Relaxed structures: Fm-3m SrF2(111) on F-43m GaAs(111)A

4 cells of SrF2(111) on 4 of GaAs(111)A, with [1-10] along [10-1]; the film is strained by −2.1% and −2.1% in the plane and +2.0% along its normal. The learned potential PET-MAD placed the film on the substrate, for up to three pairs of terminations. DFT then relaxed up to 6 Å on each side of the interface, with the rest of the substrate held and the rest of the film rigid, and the same atoms of each slab alone.

The interface (28 As, 48 F, 28 Ga and 24 Sr atoms), relaxed in r2SCAN+rVV10:
128
Lattice="7.9899 0 0 3.9949 6.9194 0 0 0 56" pbc="T T F"
Ga 7.988 0.003 6.962
As 3.997 2.302 7.827
As 5.909 5.815 8.241
As 10.079 5.814 8.247
As 7.989 2.205 8.252
Ga 3.997 0.145 8.909
Ga 2.13 3.381 8.904
Ga 5.86 3.387 8.909
Ga 4.004 6.919 9.47
As 5.996 3.461 11.437
As 9.984 3.462 11.434
As 7.991 6.913 11.436
As 3.994 6.918 11.773
Ga 1.998 1.153 12.326
Ga 5.992 1.153 12.326
Ga 3.995 4.613 12.326
Ga 7.99 4.613 12.326
As 1.998 1.153 14.772
As 5.992 1.153 14.772
As 3.995 4.613 14.772
As 7.99 4.613 14.772
Ga 3.995 2.307 15.588
Ga 7.99 2.307 15.588
Ga 5.992 5.766 15.588
Ga 9.987 5.766 15.588
As 3.995 2.307 18.034
As 7.99 2.307 18.034
As 5.992 5.766 18.034
As 9.987 5.766 18.034
Ga 0 0 18.849
Ga 3.995 0 18.849
Ga 1.998 3.46 18.849
Ga 5.992 3.46 18.849
As 0 0 21.296
As 3.995 0 21.296
As 1.998 3.46 21.296
As 5.992 3.46 21.296
Ga 1.998 1.153 22.111
Ga 5.992 1.153 22.111
Ga 3.995 4.613 22.111
Ga 7.99 4.613 22.111
As 1.992 1.151 24.554
As 6.008 1.155 24.551
As 4.004 4.627 24.551
As 8.003 4.621 24.576
Ga 4 2.31 25.31
Ga 7.995 2.309 25.407
Ga 5.996 5.77 25.407
Ga 10.008 5.779 25.413
As 3.99 2.305 27.786
As 7.99 2.039 27.863
As 5.76 5.902 27.863
As 10.278 5.936 27.871
Ga 6.129 3.54 28.118
Ga 9.852 3.563 28.117
Ga 8.01 6.753 28.118
F 6.017 3.476 30.295
F 9.981 3.48 30.299
F 8.002 6.908 30.299
F 0.011 0.009 30.712
Sr 4.003 2.314 31.192
Sr 8 2.291 31.22
Sr 5.981 5.787 31.219
Sr 10.019 5.788 31.222
F 2.066 1.196 32.092
F 5.943 1.197 32.092
F 4.006 4.553 32.092
F 7.999 4.622 32.078
F 4.003 2.315 33.736
F 7.998 2.312 33.718
F 5.997 5.777 33.718
F 9.999 5.777 33.719
Sr 2.008 1.163 34.601
Sr 5.997 1.164 34.601
Sr 4.003 4.618 34.601
Sr 7.998 4.622 34.596
F 0.008 0.009 35.469
F 4.003 0.009 35.469
F 2.005 3.468 35.469
F 6 3.468 35.469
F 2.005 1.162 37.123
F 6 1.162 37.123
F 4.003 4.622 37.123
F 7.998 4.622 37.123
Sr 0.008 0.009 37.996
Sr 4.003 0.009 37.996
Sr 2.005 3.468 37.996
Sr 6 3.468 37.996
F 4.003 2.315 38.87
F 7.997 2.315 38.87
F 6 5.775 38.87
F 9.995 5.775 38.87
F 0.008 0.009 40.524
F 4.003 0.009 40.524
F 2.005 3.468 40.524
F 6 3.468 40.524
Sr 4.003 2.315 41.398
Sr 7.998 2.315 41.398
Sr 6 5.775 41.398
Sr 9.995 5.775 41.398
F 2.005 1.162 42.271
F 6 1.162 42.271
F 4.003 4.622 42.271
F 7.998 4.622 42.271
F 4.003 2.315 43.925
F 7.998 2.315 43.925
F 6 5.775 43.925
F 9.995 5.775 43.925
Sr 2.001 1.162 44.801
Sr 5.996 1.162 44.801
Sr 3.998 4.622 44.801
Sr 7.993 4.622 44.801
F 0.01 0.01 45.681
F 4.004 0.01 45.681
F 2.007 3.47 45.681
F 6.002 3.47 45.681
F 2.006 1.159 47.303
F 6.001 1.159 47.303
F 4.004 4.619 47.303
F 7.999 4.619 47.303
Sr 0.007 0.005 48.187
Sr 4.002 0.005 48.187
Sr 2.005 3.464 48.187
Sr 6 3.464 48.187
F 4.005 2.315 49.055
F 8 2.315 49.055
F 6.003 5.775 49.055
F 9.998 5.775 49.055

The strained slab of Fm-3m SrF2(111) alone (48 F and 24 Sr atoms), relaxed in r2SCAN+rVV10:
72
Lattice="7.9899 0 0 3.9949 6.9194 0 0 0 32" pbc="T T F"
F 0.006 0.005 6.641
F 4.001 0.005 6.641
F 2.003 3.465 6.641
F 5.998 3.465 6.641
Sr 3.999 2.313 7.51
Sr 7.994 2.313 7.51
Sr 5.997 5.772 7.51
Sr 9.992 5.772 7.51
F 2.003 1.16 8.395
F 5.998 1.16 8.395
F 4 4.62 8.395
F 7.995 4.62 8.395
F 3.999 2.314 10.016
F 7.994 2.314 10.016
F 5.997 5.774 10.016
F 9.991 5.774 10.016
Sr 2 1.161 10.895
Sr 5.995 1.161 10.895
Sr 3.998 4.621 10.895
Sr 7.993 4.621 10.895
F 3.998 0.009 11.773
F 7.993 0.009 11.773
F 5.996 3.468 11.773
F 9.991 3.468 11.773
F 2.001 1.162 13.427
F 5.996 1.162 13.427
F 3.998 4.622 13.427
F 7.993 4.622 13.427
Sr 3.998 0.009 14.301
Sr 7.993 0.009 14.301
Sr 5.996 3.468 14.301
Sr 9.991 3.468 14.301
F 3.998 2.315 15.174
F 7.993 2.315 15.174
F 5.996 5.775 15.174
F 9.991 5.775 15.174
F 3.998 0.009 16.828
F 7.993 0.009 16.828
F 5.996 3.468 16.828
F 9.991 3.468 16.828
Sr 3.998 2.315 17.702
Sr 7.993 2.315 17.702
Sr 5.996 5.775 17.702
Sr 9.991 5.775 17.702
F 2.001 1.162 18.576
F 5.996 1.162 18.576
F 3.998 4.622 18.576
F 7.993 4.622 18.576
F 3.998 2.315 20.229
F 7.993 2.315 20.229
F 5.996 5.775 20.229
F 9.991 5.775 20.229
Sr 1.996 1.162 21.105
Sr 5.991 1.162 21.105
Sr 3.994 4.622 21.105
Sr 7.989 4.622 21.105
F 0.005 0.01 21.985
F 4 0.01 21.985
F 5.997 3.47 21.985
F 9.992 3.47 21.985
F 2.002 1.159 23.608
F 5.997 1.159 23.608
F 3.999 4.619 23.608
F 7.994 4.619 23.608
Sr 0.003 0.005 24.492
Sr 3.998 0.005 24.492
Sr 2.001 3.464 24.492
Sr 5.995 3.464 24.492
F 4.001 2.315 25.359
F 7.996 2.315 25.359
F 5.998 5.775 25.359
F 9.993 5.775 25.359

The interface (28 As, 48 F, 28 Ga and 24 Sr atoms), relaxed in r2SCAN+rVV10:
128
Lattice="7.9899 0 0 3.9949 6.9194 0 0 0 56" pbc="T T F"
As 4.051 2.331 6.507
As 7.944 2.33 6.509
As 5.997 5.704 6.504
Ga 0.418 0.232 7.606
Ga 3.59 0.231 7.603
Ga 2.004 2.982 7.603
Ga 5.997 3.459 7.584
As 5.994 3.458 10.038
As 9.989 3.481 10.012
As 8.008 6.909 10.015
As 11.969 6.908 10.015
Ga 1.998 1.155 10.84
Ga 5.993 1.17 10.836
Ga 4.011 4.605 10.837
Ga 7.975 4.605 10.836
As 1.998 1.153 13.294
As 5.992 1.153 13.294
As 3.995 4.613 13.294
As 7.99 4.613 13.294
Ga 3.995 2.307 14.109
Ga 7.99 2.307 14.109
Ga 5.992 5.766 14.109
Ga 9.987 5.766 14.109
As 3.995 2.307 16.556
As 7.99 2.307 16.556
As 5.992 5.766 16.556
As 9.987 5.766 16.556
Ga 0 0 17.371
Ga 3.995 0 17.371
Ga 1.998 3.46 17.371
Ga 5.992 3.46 17.371
As 0 0 19.817
As 3.995 0 19.817
As 1.998 3.46 19.817
As 5.992 3.46 19.817
Ga 1.998 1.153 20.633
Ga 5.992 1.153 20.633
Ga 3.995 4.613 20.633
Ga 7.99 4.613 20.633
As 1.998 1.153 23.079
As 5.992 1.153 23.079
As 3.995 4.613 23.079
As 7.99 4.613 23.079
Ga 3.982 2.315 23.828
Ga 8.006 2.315 23.811
Ga 9.989 5.75 23.822
Ga 5.994 5.765 24.138
As 7.953 2.263 26.223
As 10 5.767 26.24
As 4.019 2.287 26.252
Ga 1.982 3.432 26.485
As 6.015 5.755 26.858
Ga 4.231 0.111 27.384
Ga 7.802 0.09 27.374
Ga 6 3.208 27.385
As 6.027 1.125 28.936
F 6.07 5.652 30.691
F 3.982 2.243 30.831
F 8.147 2.24 30.811
F 10.063 5.57 30.801
Sr 6.067 3.34 31.632
Sr 4.065 6.811 31.625
Sr 8.071 6.812 31.63
Sr 2.069 3.353 31.737
F 2.07 1 32.546
F 6.07 1.038 32.529
F 4.104 4.524 32.546
F 8.03 4.521 32.547
F 2.074 3.344 34.186
F 6.069 3.336 34.151
F 4.066 6.806 34.15
F 8.073 6.806 34.151
Sr 2.074 1.028 35.04
Sr 6.07 1.036 35.035
Sr 4.079 4.5 35.041
Sr 8.059 4.5 35.043
F 4.072 2.189 35.91
F 8.067 2.189 35.91
F 6.07 5.649 35.91
F 10.065 5.649 35.91
F 2.075 1.036 37.564
F 6.07 1.036 37.564
F 4.072 4.496 37.564
F 8.067 4.496 37.564
Sr 4.072 2.189 38.438
Sr 8.067 2.189 38.438
Sr 6.07 5.649 38.438
Sr 10.065 5.649 38.438
F 2.075 3.343 39.312
F 6.07 3.343 39.312
F 4.072 6.802 39.312
F 8.067 6.802 39.312
F 4.072 2.189 40.965
F 8.067 2.189 40.965
F 6.07 5.649 40.965
F 10.065 5.649 40.965
Sr 2.075 3.343 41.839
Sr 6.07 3.343 41.839
Sr 4.072 6.802 41.839
Sr 8.067 6.802 41.839
F 2.075 1.036 42.713
F 6.07 1.036 42.713
F 4.072 4.496 42.713
F 8.067 4.496 42.713
F 2.075 3.343 44.366
F 6.07 3.343 44.366
F 4.072 6.802 44.366
F 8.067 6.802 44.366
Sr 2.07 1.036 45.243
Sr 6.065 1.036 45.243
Sr 4.068 4.496 45.243
Sr 8.063 4.496 45.243
F 4.074 2.188 46.122
F 8.069 2.188 46.122
F 6.072 5.648 46.122
F 10.066 5.648 46.122
F 2.076 1.039 47.745
F 6.071 1.039 47.745
F 4.074 4.499 47.745
F 8.068 4.499 47.745
Sr 4.072 2.194 48.629
Sr 8.067 2.194 48.629
Sr 6.069 5.653 48.629
Sr 10.064 5.653 48.629
F 2.077 3.343 49.496
F 6.072 3.343 49.496
F 4.075 6.803 49.496
F 8.07 6.803 49.496
